Relaxed structures from a DFT study of the (31-42) twin boundary in hcp Hf

They can include metastable forms and reference structures, such as a clean host or a free molecule. Learned potentials proposed many of the starting structures, and made any amorphous part.

One form of the boundary (Hf138), relaxed in r2SCAN:
138
Lattice="14.9878 0 0 -0.6971 8.1181 0 0 0 25.6968" pbc="T T T"
Hf 2.88 7.081 0.348
Hf 10.373 7.092 0.465
Hf -0.169 6.471 0.574
Hf 7.283 6.468 0.685
Hf 1.606 1.299 1.008
Hf 9.04 1.33 1.171
Hf 13.516 0.769 1.314
Hf 5.944 0.691 1.378
Hf 14.446 3.638 1.834
Hf 3.977 3.028 2.018
Hf 7.004 3.599 1.954
Hf 11.392 3.089 2.098
Hf 12.436 6.033 2.509
Hf 4.927 6.003 2.608
Hf 1.895 5.35 2.719
Hf 9.369 5.447 2.882
Hf 11.172 0.226 3.426
Hf -0.246 7.795 3.365
Hf 3.543 0.071 3.525
Hf 7.315 7.802 3.522
Hf 1.561 2.456 3.835
Hf 9.075 2.693 4.226
Hf 5.97 1.884 4.385
Hf 13.594 2.012 4.463
Hf -0.422 5.056 4.721
Hf 3.833 4.303 4.821
Hf 11.629 4.276 4.82
Hf 6.942 4.941 4.755
Hf 9.245 6.636 5.78
Hf 4.979 7.033 5.872
Hf 0.645 0.59 6.102
Hf 12.348 6.915 6.055
Hf 7.997 0.8 6.237
Hf 1.994 6.444 6.171
Hf 3.648 1.416 6.348
Hf 11.194 1.383 6.317
Hf 1.36 3.512 6.698
Hf 10.052 4.096 7.137
Hf 13.362 3.905 7.202
Hf 6.969 3.589 7.412
Hf 4.071 4.313 7.604
Hf 13.596 1.021 8.191
Hf 5.986 0.908 8.322
Hf 7.268 6.66 8.363
Hf -0.298 6.646 8.493
Hf 1.581 1.505 8.658
Hf 8.927 1.758 8.66
Hf 10.381 7.448 8.779
Hf 2.875 7.396 9.053
Hf 1.943 4.648 9.616
Hf 9.204 4.731 9.748
Hf 12.337 5.258 9.8
Hf 11.433 2.24 10.11
Hf 4.999 5.386 10.053
Hf 3.952 2.33 10.2
Hf 14.425 3.014 10.404
Hf 6.859 2.966 10.555
Hf 13.467 0.026 10.975
Hf 9.032 0.331 11.132
Hf 5.912 0.06 11.167
Hf 1.597 0.451 11.287
Hf -0.202 5.725 11.691
Hf 7.336 5.674 11.937
Hf 10.375 6.314 11.961
Hf 2.882 6.307 12.091
Hf 9.362 3.289 12.438
Hf 1.828 3.377 12.443
Hf 12.394 3.918 12.65
Hf 4.899 3.907 12.788
Hf 11.411 1.037 13.197
Hf 3.918 1.026 13.313
Hf 14.46 1.648 13.422
Hf 7.008 1.65 13.533
Hf 12.684 6.819 13.857
Hf 5.251 6.788 14.02
Hf 0.774 7.349 14.162
Hf 8.346 7.427 14.226
Hf -0.155 4.48 14.682
Hf 7.286 4.519 14.802
Hf 2.899 5.029 14.946
Hf 10.313 5.091 14.866
Hf 1.855 2.085 15.358
Hf 9.364 2.115 15.457
Hf 12.395 2.768 15.567
Hf 4.922 2.671 15.731
Hf 14.537 0.323 16.213
Hf 3.119 7.892 16.274
Hf 6.975 0.316 16.37
Hf 10.747 8.047 16.373
Hf 12.73 5.662 16.683
Hf 5.216 5.425 17.074
Hf 8.321 6.234 17.234
Hf 0.697 6.106 17.311
Hf 14.713 3.062 17.569
Hf 7.349 3.178 17.604
Hf 2.662 3.842 17.668
Hf 10.458 3.815 17.669
Hf 5.046 1.482 18.629
Hf 9.311 1.085 18.721
Hf 1.942 1.203 18.903
Hf 12.297 1.674 19.02
Hf 13.645 7.528 18.95
Hf 6.293 7.318 19.086
Hf 3.097 6.735 19.165
Hf 10.642 6.702 19.197
Hf 12.931 4.606 19.546
Hf 4.239 4.022 19.986
Hf 0.929 4.213 20.051
Hf 7.322 4.529 20.26
Hf 10.219 3.805 20.452
Hf 0.695 7.097 21.04
Hf 7.023 1.458 21.211
Hf 8.305 7.21 21.171
Hf 14.589 1.472 21.342
Hf 5.364 6.36 21.508
Hf 12.709 6.613 21.507
Hf 3.91 0.67 21.628
Hf 11.416 0.723 21.901
Hf 12.347 3.47 22.465
Hf 1.953 2.86 22.648
Hf 5.086 3.387 22.597
Hf 9.291 2.732 22.902
Hf 10.338 5.788 23.049
Hf 2.858 5.878 22.958
Hf -0.134 5.104 23.252
Hf 7.431 5.152 23.404
Hf 0.824 8.092 23.823
Hf 5.258 7.787 23.981
Hf 8.378 8.058 24.016
Hf 12.693 7.667 24.136
Hf 14.493 2.393 24.539
Hf 3.916 1.804 24.809
Hf 6.954 2.444 24.786
Hf 11.409 1.811 24.939
Hf 12.463 4.741 25.292
Hf 4.928 4.829 25.286
Hf 1.896 4.2 25.499
Hf 9.392 4.211 25.636

One form of the boundary (Hf74), relaxed in r2SCAN:
74
Lattice="7.4939 0 0 -0.6971 8.1181 0 0 0 27.4082" pbc="T T T"
Hf 0.422 5.942 0.244
Hf 3.468 6.589 0.218
Hf 2.138 0.761 0.837
Hf 6.526 0.201 1.178
Hf 0.087 3.146 1.669
Hf 4.521 2.524 1.78
Hf 5.534 5.446 2.323
Hf 2.452 4.898 2.638
Hf 3.478 7.831 3.121
Hf 0.422 7.228 3.279
Hf 2.143 2.009 3.808
Hf 6.549 1.486 4.055
Hf 0.06 4.416 4.553
Hf 4.516 3.784 4.802
Hf 5.541 6.755 5.248
Hf 2.448 6.173 5.532
Hf 4.148 0.871 6.084
Hf 1.107 0.329 6.347
Hf 2.105 3.321 6.64
Hf 6.619 2.661 6.877
Hf 0.039 5.488 7.533
Hf 4.383 5.207 7.64
Hf 5.42 8.082 8.287
Hf 4.327 2.402 8.688
Hf 2.533 7.54 8.901
Hf 1.08 1.756 9.031
Hf 1.865 4.603 9.735
Hf -0.092 6.83 10.089
Hf 4.543 5.762 10.521
Hf 6.524 3.426 10.741
Hf 3.483 2.717 11.274
Hf 5.46 0.478 11.424
Hf 0.958 1.022 11.986
Hf 2.268 6.858 12.366
Hf 6.688 6.169 12.628
Hf 1.304 3.906 13.047
Hf 4.332 4.472 13.464
Hf 3.329 1.529 13.922
Hf 6.375 2.176 13.948
Hf 4.659 7.357 14.541
Hf 0.271 7.917 14.882
Hf 6.71 4.972 15.373
Hf 2.276 5.594 15.484
Hf 1.262 2.672 16.028
Hf 4.345 3.22 16.342
Hf 3.318 0.287 16.825
Hf 6.375 0.89 16.983
Hf 4.653 6.109 17.512
Hf 0.248 6.632 17.759
Hf 6.737 3.702 18.257
Hf 2.281 4.334 18.506
Hf 1.256 1.363 18.952
Hf 4.349 1.945 19.236
Hf 2.649 7.247 19.788
Hf 5.689 7.789 20.051
Hf 4.692 4.797 20.344
Hf 0.178 5.457 20.581
Hf 6.758 2.631 21.237
Hf 2.414 2.911 21.344
Hf 1.376 0.037 21.992
Hf 2.47 5.716 22.392
Hf 4.264 0.578 22.605
Hf 5.717 6.362 22.735
Hf 4.932 3.515 23.439
Hf 6.889 1.289 23.793
Hf 2.254 2.356 24.226
Hf 0.273 4.692 24.445
Hf 3.314 5.401 24.978
Hf 1.337 7.64 25.128
Hf 5.839 7.096 25.69
Hf 4.529 1.26 26.07
Hf 0.109 1.949 26.332
Hf 5.492 4.212 26.751
Hf 2.465 3.646 27.168

One form of the boundary (Hf66), relaxed in r2SCAN:
66
Lattice="7.4939 0 0 -0.6971 8.1181 0 0 0 24.4701" pbc="T T T"
Hf 1.737 7.21 0.574
Hf 6.087 6.922 0.658
Hf 0.318 1.68 1.337
Hf 6.01 4.13 1.729
Hf 4.929 1.121 1.926
Hf 2.782 3.466 2.063
Hf 3.571 6.307 2.767
Hf 2.309 0.421 3.13
Hf 6.253 7.466 3.549
Hf 0.73 5.124 3.787
Hf 5.185 4.419 4.312
Hf 7.163 2.175 4.473
Hf 2.661 2.72 5.021
Hf 4.672 0.435 5.408
Hf 0.913 7.881 5.675
Hf 3.016 5.607 6.085
Hf 6.048 6.18 6.496
Hf 5.03 3.228 6.942
Hf 0.59 3.873 6.98
Hf 7.069 0.95 7.577
Hf 2.672 1.511 7.944
Hf 0.93 6.666 8.422
Hf 3.981 7.3 8.509
Hf 2.959 4.4 9.075
Hf 6.061 4.898 9.333
Hf 5.057 1.966 9.841
Hf 0.591 2.621 10.051
Hf 6.357 7.752 10.506
Hf 2.662 0.218 10.806
Hf 0.959 5.521 11.372
Hf 4.001 6.069 11.613
Hf 3.001 3.075 11.9
Hf 5.984 3.735 12.155
Hf 5.059 0.908 12.809
Hf 0.71 1.196 12.893
Hf 6.478 6.438 13.572
Hf 0.786 3.988 13.964
Hf 1.868 6.997 14.161
Hf 4.015 4.652 14.298
Hf 3.226 1.811 15.003
Hf 4.487 7.697 15.365
Hf 0.544 0.652 15.784
Hf 6.067 2.994 16.022
Hf 1.611 3.699 16.547
Hf -0.366 5.943 16.708
Hf 4.136 5.398 17.256
Hf 2.125 7.683 17.643
Hf 5.884 0.237 17.91
Hf 3.781 2.511 18.32
Hf 0.749 1.938 18.731
Hf 6.207 4.245 19.215
Hf 1.767 4.89 19.177
Hf -0.273 7.168 19.812
Hf 4.125 6.607 20.179
Hf 2.816 0.818 20.744
Hf 5.867 1.452 20.657
Hf 3.838 3.718 21.31
Hf 0.736 3.22 21.568
Hf 1.74 6.152 22.076
Hf 6.206 5.497 22.286
Hf 0.44 0.366 22.741
Hf 4.135 7.9 23.042
Hf 5.837 2.597 23.607
Hf 2.796 2.049 23.848
Hf 3.796 5.043 24.135
Hf 0.813 4.383 24.39

One form of the boundary (Hf70), relaxed in r2SCAN:
70
Lattice="7.4939 0 0 -0.6971 8.1181 0 0 0 26.0638" pbc="T T T"
Hf 0.842 7.728 0.414
Hf 5.214 7.237 0.74
Hf 6.996 2.012 1.175
Hf 3.932 1.422 1.361
Hf 4.931 4.334 1.875
Hf 1.865 3.784 2.174
Hf 2.864 6.696 2.689
Hf -0.199 6.106 2.875
Hf 1.583 0.881 3.31
Hf 5.955 0.39 3.636
Hf 6.944 3.261 4.126
Hf 3.955 2.655 4.35
Hf 4.899 5.651 4.775
Hf 1.833 4.997 5.082
Hf -0.273 7.439 5.75
Hf 2.931 7.803 5.79
Hf 1.579 2.055 6.089
Hf 6.003 1.602 6.659
Hf 6.924 4.75 7.015
Hf 3.86 4.187 7.121
Hf 0.597 0.466 8.541
Hf 3.536 1.246 8.541
Hf 1.408 3.33 8.541
Hf 1.805 6.276 8.541
Hf 4.945 6.922 8.541
Hf 3.86 4.187 9.96
Hf 6.924 4.75 10.067
Hf 6.003 1.602 10.423
Hf 1.579 2.055 10.993
Hf -0.273 7.439 11.331
Hf 2.931 7.803 11.292
Hf 1.833 4.997 12
Hf 4.899 5.651 12.306
Hf 3.955 2.655 12.731
Hf 6.944 3.261 12.956
Hf 5.955 0.39 13.445
Hf 1.583 0.881 13.771
Hf -0.199 6.106 14.207
Hf 2.864 6.696 14.393
Hf 1.865 3.784 14.907
Hf 4.931 4.334 15.206
Hf 3.932 1.422 15.721
Hf 6.996 2.012 15.907
Hf 5.214 7.237 16.342
Hf 0.842 7.728 16.668
Hf -0.147 4.857 17.158
Hf 2.842 5.463 17.382
Hf 1.898 2.467 17.807
Hf 4.964 3.121 18.114
Hf 3.866 0.315 18.822
Hf 7.069 0.679 18.782
Hf 5.218 6.064 19.12
Hf 0.793 6.516 19.69
Hf -0.127 3.368 20.047
Hf 2.937 3.931 20.153
Hf 1.852 1.196 21.573
Hf 4.992 1.842 21.573
Hf 5.389 4.788 21.573
Hf 3.261 6.872 21.573
Hf 6.199 7.653 21.573
Hf 2.937 3.931 22.992
Hf -0.127 3.368 23.099
Hf 0.793 6.516 23.455
Hf 5.218 6.064 24.025
Hf 3.866 0.315 24.324
Hf 7.069 0.679 24.363
Hf 4.964 3.121 25.032
Hf 1.898 2.467 25.338
Hf 2.842 5.463 25.763
Hf -0.147 4.857 25.988

One form of the boundary (Hf68), relaxed in r2SCAN:
68
Lattice="7.4939 0 0 -0.6971 8.1181 0 0 0 25.4377" pbc="T T T"
Hf 2.862 7.068 0.432
Hf -0.175 6.375 0.661
Hf 1.55 1.277 1.049
Hf 5.977 0.637 1.357
Hf 7.009 3.437 1.931
Hf 3.912 2.828 2.174
Hf 4.928 5.916 2.481
Hf 1.952 5.156 2.688
Hf -0.169 7.878 3.375
Hf 2.947 7.929 3.612
Hf 6.029 1.856 4.507
Hf 7.041 5.063 4.537
Hf 1.559 2.653 4.62
Hf 4.032 4.302 4.674
Hf 0.634 0.243 6.118
Hf 4.957 6.712 6.172
Hf 3.643 1.004 6.255
Hf 1.934 5.915 6.284
Hf 7.043 3.87 7.179
Hf 3.927 3.819 7.417
Hf 6.048 1.097 8.104
Hf 1.529 1.857 8.311
Hf -0.183 6.887 8.618
Hf 2.914 7.496 8.861
Hf 1.881 4.696 9.435
Hf 4.948 5.336 9.743
Hf 3.92 2.316 10.13
Hf 6.958 3.009 10.36
Hf 5.98 0.076 10.954
Hf 1.548 0.59 11.119
Hf -0.182 5.797 11.669
Hf 2.884 6.38 11.841
Hf 1.851 3.469 12.391
Hf 4.913 3.983 12.556
Hf 3.935 1.05 13.151
Hf 6.972 1.743 13.38
Hf 5.247 6.841 13.768
Hf 0.82 7.481 14.076
Hf -0.212 4.681 14.65
Hf 2.884 5.29 14.892
Hf 1.869 2.203 15.2
Hf 4.845 2.962 15.407
Hf 6.966 0.241 16.094
Hf 3.849 0.189 16.331
Hf 0.768 6.262 17.226
Hf -0.245 3.055 17.256
Hf 5.238 5.466 17.339
Hf 2.765 3.816 17.392
Hf 6.163 7.876 18.837
Hf 1.839 1.407 18.89
Hf 4.863 2.203 19.003
Hf 3.154 7.114 18.974
Hf -0.246 4.248 19.898
Hf 2.87 4.3 20.136
Hf 0.749 7.021 20.823
Hf 5.268 6.262 21.03
Hf 6.98 1.231 21.337
Hf 3.883 0.622 21.579
Hf 4.916 3.422 22.154
Hf 1.849 2.782 22.462
Hf 2.876 5.802 22.849
Hf -0.161 5.109 23.079
Hf 0.817 8.042 23.673
Hf 5.249 7.528 23.838
Hf 6.979 2.321 24.388
Hf 3.913 1.738 24.56
Hf 4.946 4.649 25.11
Hf 1.884 4.135 25.275

The cleaved cell (Hf138, net moment 1.5 μB), relaxed in r2SCAN:
138
Lattice="14.9878 0 0 -0.6971 8.1181 0 0 0 38.6968" pbc="T T F"
Hf 1.64 2.978 6.903
Hf 0.499 0.208 7.31
Hf 7.989 0.305 7.423
Hf 3.466 0.719 7.501
Hf 11.123 0.585 7.558
Hf 1.765 5.911 8.014
Hf 9.276 6.005 7.979
Hf 4.97 6.473 8.209
Hf 12.296 6.486 8.257
Hf 3.907 3.568 8.732
Hf 11.311 3.598 8.726
Hf 6.954 4.066 8.894
Hf 14.404 4.152 8.855
Hf 13.473 1.242 9.318
Hf 5.992 1.167 9.401
Hf 1.534 1.823 9.629
Hf 8.997 1.871 9.681
Hf -0.18 7.03 10.079
Hf 7.325 7.019 10.089
Hf 2.894 7.555 10.322
Hf 10.372 7.621 10.346
Hf 1.83 4.69 10.824
Hf 9.329 4.73 10.814
Hf 4.96 5.241 11.076
Hf 12.412 5.247 11.074
Hf 3.889 2.336 11.603
Hf 11.374 2.37 11.59
Hf 6.945 2.912 11.805
Hf 14.45 2.9 11.783
Hf 13.44 0.001 12.291
Hf 5.237 8.094 12.344
Hf 1.536 0.542 12.559
Hf 8.997 0.573 12.563
Hf -0.201 5.744 13.045
Hf 7.286 5.76 13.095
Hf 10.343 6.34 13.249
Hf 2.881 6.311 13.286
Hf 1.847 3.406 13.771
Hf 9.335 3.428 13.793
Hf 4.921 3.978 14.038
Hf 12.414 3.995 14.037
Hf 11.392 1.078 14.521
Hf 3.914 1.049 14.555
Hf 14.454 1.674 14.733
Hf 6.981 1.667 14.769
Hf 12.681 6.883 15.189
Hf 5.237 6.84 15.29
Hf 0.795 7.391 15.465
Hf 8.337 7.432 15.523
Hf -0.151 4.516 16.018
Hf 7.275 4.548 16.063
Hf 2.898 5.069 16.215
Hf 10.304 5.141 16.214
Hf 1.86 2.119 16.668
Hf 9.347 2.152 16.738
Hf 12.394 2.796 16.9
Hf 4.913 2.703 16.991
Hf 14.552 0.364 17.531
Hf 3.118 7.923 17.569
Hf 6.958 0.362 17.653
Hf 10.741 8.092 17.69
Hf 12.729 5.698 17.997
Hf 5.208 5.468 18.334
Hf 8.307 6.274 18.518
Hf 0.7 6.146 18.614
Hf 14.718 3.098 18.891
Hf 7.336 3.229 18.883
Hf 10.452 3.844 18.98
Hf 2.671 3.887 18.959
Hf 5.037 1.525 19.908
Hf 9.297 1.119 19.995
Hf 1.937 1.244 20.209
Hf 12.287 1.702 20.338
Hf 13.646 7.566 20.258
Hf 6.281 7.346 20.376
Hf 10.641 6.73 20.482
Hf 3.095 6.773 20.475
Hf 12.932 4.64 20.851
Hf 4.255 4.073 21.274
Hf 0.943 4.265 21.349
Hf 7.327 4.571 21.548
Hf 10.22 3.852 21.756
Hf 0.684 7.144 22.349
Hf 8.316 7.249 22.447
Hf 7.024 1.497 22.5
Hf 14.587 1.519 22.627
Hf 5.375 6.405 22.813
Hf 12.698 6.646 22.809
Hf 3.903 0.71 22.932
Hf 11.422 0.753 23.226
Hf 12.354 3.506 23.761
Hf 1.937 2.91 23.943
Hf 5.061 3.416 23.891
Hf 9.302 2.773 24.186
Hf 2.843 5.917 24.232
Hf 10.332 5.822 24.353
Hf -0.144 5.15 24.584
Hf 7.426 5.175 24.699
Hf 1.518 0.024 25.132
Hf 5.208 7.803 25.303
Hf 8.344 8.092 25.282
Hf 12.705 7.691 25.445
Hf 14.47 2.414 25.851
Hf 6.939 2.453 26.034
Hf 3.884 1.837 26.149
Hf 11.395 1.833 26.225
Hf 4.909 4.845 26.57
Hf 12.437 4.773 26.596
Hf 1.878 4.225 26.778
Hf 9.38 4.222 26.924
Hf 2.85 7.102 27.333
Hf 10.356 7.09 27.43
Hf -0.208 6.554 27.591
Hf 7.268 6.546 27.664
Hf 1.541 1.342 28.078
Hf 9.041 1.329 28.164
Hf 5.938 0.771 28.386
Hf 13.447 0.803 28.382
Hf 14.483 3.664 28.79
Hf 6.978 3.664 28.864
Hf 3.936 3.118 29.066
Hf 11.436 3.125 29.144
Hf 4.883 6.077 29.542
Hf 12.403 6.076 29.53
Hf 1.89 5.375 29.752
Hf 9.382 5.389 29.855
Hf 3.493 0.155 30.25
Hf 11.022 0.168 30.305
Hf -0.233 7.779 30.432
Hf 7.235 7.783 30.481
Hf 1.484 2.555 30.913
Hf 8.965 2.57 30.985
Hf 5.87 2.068 31.211
Hf 13.412 2.08 31.209
Hf 6.999 4.767 31.636
Hf 14.552 4.769 31.588
Hf 3.877 4.47 31.752
Hf 11.433 4.487 31.794

The cleaved cell (Hf138, net moment 5.3 μB), relaxed in r2SCAN:
138
Lattice="14.9878 0 0 -0.6971 8.1181 0 0 0 38.6968" pbc="T T F"
Hf 3.985 3.637 6.838
Hf 6.99 3.938 7.009
Hf 5.934 1.21 7.383
Hf 13.426 1.345 7.51
Hf 8.946 1.742 7.637
Hf 1.618 1.643 7.652
Hf -0.218 7.01 8.086
Hf 7.277 6.987 8.138
Hf 2.809 7.459 8.327
Hf 10.385 7.528 8.293
Hf 1.927 4.566 8.77
Hf 9.318 4.596 8.81
Hf 12.4 5.117 8.988
Hf 4.911 5.278 9.076
Hf 11.45 2.217 9.516
Hf 3.958 2.293 9.476
Hf 14.47 2.906 9.748
Hf 6.99 2.826 9.772
Hf 12.792 8.066 10.159
Hf 5.268 8.09 10.253
Hf 1.589 0.513 10.448
Hf 9.038 0.501 10.483
Hf -0.209 5.758 10.895
Hf 7.317 5.71 11.005
Hf 10.401 6.282 11.119
Hf 2.876 6.267 11.208
Hf 1.859 3.377 11.704
Hf 9.349 3.386 11.723
Hf 12.424 3.951 11.914
Hf 4.932 3.927 11.974
Hf 3.927 0.992 12.493
Hf 11.412 1.018 12.462
Hf 14.466 1.618 12.636
Hf 7 1.61 12.694
Hf 12.693 6.82 13.108
Hf 5.264 6.779 13.196
Hf 0.798 7.348 13.371
Hf 8.365 7.37 13.431
Hf -0.129 4.465 13.906
Hf 7.299 4.49 13.976
Hf 2.919 5.029 14.144
Hf 10.33 5.087 14.122
Hf 1.874 2.075 14.576
Hf 9.373 2.099 14.643
Hf 12.418 2.757 14.81
Hf 4.935 2.65 14.917
Hf 14.561 0.317 15.44
Hf 3.132 7.88 15.48
Hf 6.981 0.296 15.568
Hf 10.759 8.049 15.602
Hf 12.746 5.653 15.915
Hf 5.23 5.409 16.262
Hf 8.327 6.214 16.442
Hf 0.716 6.095 16.517
Hf -0.251 3.053 16.805
Hf 7.358 3.166 16.803
Hf 2.691 3.833 16.878
Hf 10.468 3.789 16.887
Hf 5.051 1.469 17.821
Hf 9.324 1.071 17.926
Hf 1.953 1.194 18.123
Hf 12.311 1.661 18.246
Hf 13.667 7.515 18.17
Hf 6.302 7.305 18.286
Hf 3.111 6.713 18.381
Hf 10.659 6.69 18.411
Hf 12.954 4.594 18.767
Hf 4.271 4.012 19.204
Hf 0.964 4.218 19.268
Hf 7.346 4.53 19.453
Hf 10.236 3.799 19.664
Hf 0.709 7.097 20.264
Hf 7.031 1.458 20.408
Hf 8.318 7.2 20.369
Hf 14.611 1.471 20.549
Hf 5.385 6.365 20.721
Hf 12.728 6.598 20.724
Hf 3.921 0.663 20.844
Hf 11.434 0.699 21.119
Hf 12.37 3.449 21.673
Hf 5.081 3.361 21.824
Hf 1.967 2.858 21.875
Hf 9.312 2.715 22.104
Hf 2.873 5.864 22.153
Hf 10.353 5.767 22.254
Hf -0.116 5.1 22.476
Hf 7.445 5.133 22.599
Hf 0.845 8.085 23.052
Hf 5.249 7.797 23.188
Hf 8.373 8.04 23.205
Hf 12.726 7.664 23.339
Hf 14.499 2.38 23.755
Hf 6.962 2.43 23.975
Hf 3.925 1.806 24.094
Hf 11.422 1.794 24.144
Hf 12.473 4.737 24.486
Hf 4.943 4.826 24.49
Hf 1.906 4.196 24.714
Hf 9.4 4.181 24.851
Hf 2.903 7.062 25.241
Hf 10.388 7.049 25.32
Hf -0.158 6.485 25.519
Hf 7.298 6.466 25.578
Hf 1.558 1.312 25.974
Hf 9.039 1.284 26.056
Hf 13.488 0.725 26.234
Hf 5.972 0.677 26.278
Hf 14.486 3.635 26.715
Hf 6.973 3.622 26.828
Hf 3.916 3.093 26.948
Hf 11.426 3.075 26.987
Hf 4.961 5.966 27.545
Hf 12.437 5.991 27.455
Hf 1.885 5.423 27.688
Hf 9.323 5.438 27.765
Hf 3.599 0.217 28.206
Hf 11.135 0.183 28.259
Hf -0.174 7.798 28.452
Hf 7.341 7.763 28.546
Hf 1.566 2.526 28.899
Hf 9.06 2.576 28.984
Hf 6.003 1.952 29.247
Hf 13.526 1.983 29.233
Hf 14.486 4.962 29.591
Hf 11.514 4.272 29.848
Hf 6.981 4.868 29.776
Hf 3.87 4.304 29.87
Hf 12.44 7.13 30.385
Hf 4.865 7.237 30.373
Hf 9.316 6.619 30.567
Hf 1.812 6.695 30.556
Hf 3.514 1.438 31.054
Hf 11.075 1.456 31.059
Hf 0.489 0.943 31.307
Hf 8.017 0.958 31.277
Hf 1.531 3.649 31.671
Hf 9.303 3.723 31.729
Hf 13.451 3.404 31.859
